Relaxed structures: Fm-3m TiC(100) on R32 Ni3Se2(10-11)

2 cells of TiC(100) on 1 of Ni3Se2(10-11), with [010] along [1-10-1]; the film is strained by −2.6% and −3.7% in the plane and +1.7% along its normal. The learned potential PET-MAD placed the film on the substrate, for up to three pairs of terminations. DFT then relaxed up to 6 Å on each side of the interface, with the rest of the substrate held and the rest of the film rigid, and the same atoms of each slab alone.

The interface (12 C, 9 Ni, 6 Se and 12 Ti atoms), relaxed in r2SCAN+rVV10:
39
Lattice="4.1899 0 0 -0.0483 4.1897 0 0 0 38.4" pbc="T T F"
Se 0.953 0.864 7.255
Ni 0.007 2.937 7.564
Ni 3.053 0.894 8.401
Se 2.983 3.002 9.519
Ni 0.927 4.16 9.494
Se 1.015 1.037 11.544
Ni 4.098 3.101 11.573
Ni 3.093 0.988 12.614
Ni 0.951 4.166 13.641
Se 3.033 3.079 13.679
Se 1.036 1.074 15.72
Ni -0.034 3.175 15.749
Ni 3.128 1.067 16.752
Se 2.937 3.162 17.694
Ni 0.848 4.063 18.224
C 0.874 4.119 20.168
Ti 2.968 4.103 20.248
Ti 0.895 2.002 20.272
C 2.988 1.981 20.263
C 0.896 2.008 22.384
Ti 2.992 2.008 22.411
Ti 0.873 4.099 22.403
C 2.969 4.097 22.396
Ti 0.898 2.008 24.584
C 2.993 2.008 24.588
C 0.874 4.107 24.581
Ti 2.969 4.105 24.582
C 0.899 2.01 26.783
Ti 2.993 2.011 26.768
Ti 0.874 4.106 26.768
C 2.97 4.105 26.783
Ti 0.899 2.011 28.942
Ti 2.97 4.106 28.942
C 2.993 2.01 28.966
C 0.874 4.105 28.966
Ti 2.994 2.01 31.068
Ti 0.875 4.105 31.068
C 0.899 2.011 31.183
C 2.97 4.106 31.183

The strained slab of Fm-3m TiC(100) alone (12 C and 12 Ti atoms), relaxed in r2SCAN+rVV10:
24
Lattice="4.1899 0 0 -0.0483 4.1897 0 0 0 25.6" pbc="T T F"
C 3 2.031 7.293
C 0.881 4.125 7.292
Ti 0.905 2.031 7.399
Ti 2.976 4.125 7.399
C 0.905 2.03 9.505
Ti 3 2.031 9.539
Ti 0.881 4.125 9.539
C 2.976 4.125 9.505
Ti 0.905 2.03 11.712
C 3 2.03 11.696
C 0.881 4.125 11.696
Ti 2.976 4.125 11.712
C 0.906 2.03 13.903
Ti 3 2.031 13.889
Ti 0.881 4.125 13.889
C 2.977 4.125 13.903
Ti 0.906 2.031 16.062
C 3 2.03 16.086
C 0.881 4.125 16.086
Ti 2.977 4.126 16.062
Ti 3.001 2.03 18.189
Ti 0.882 4.125 18.189
C 0.907 2.031 18.303
C 2.977 4.125 18.303
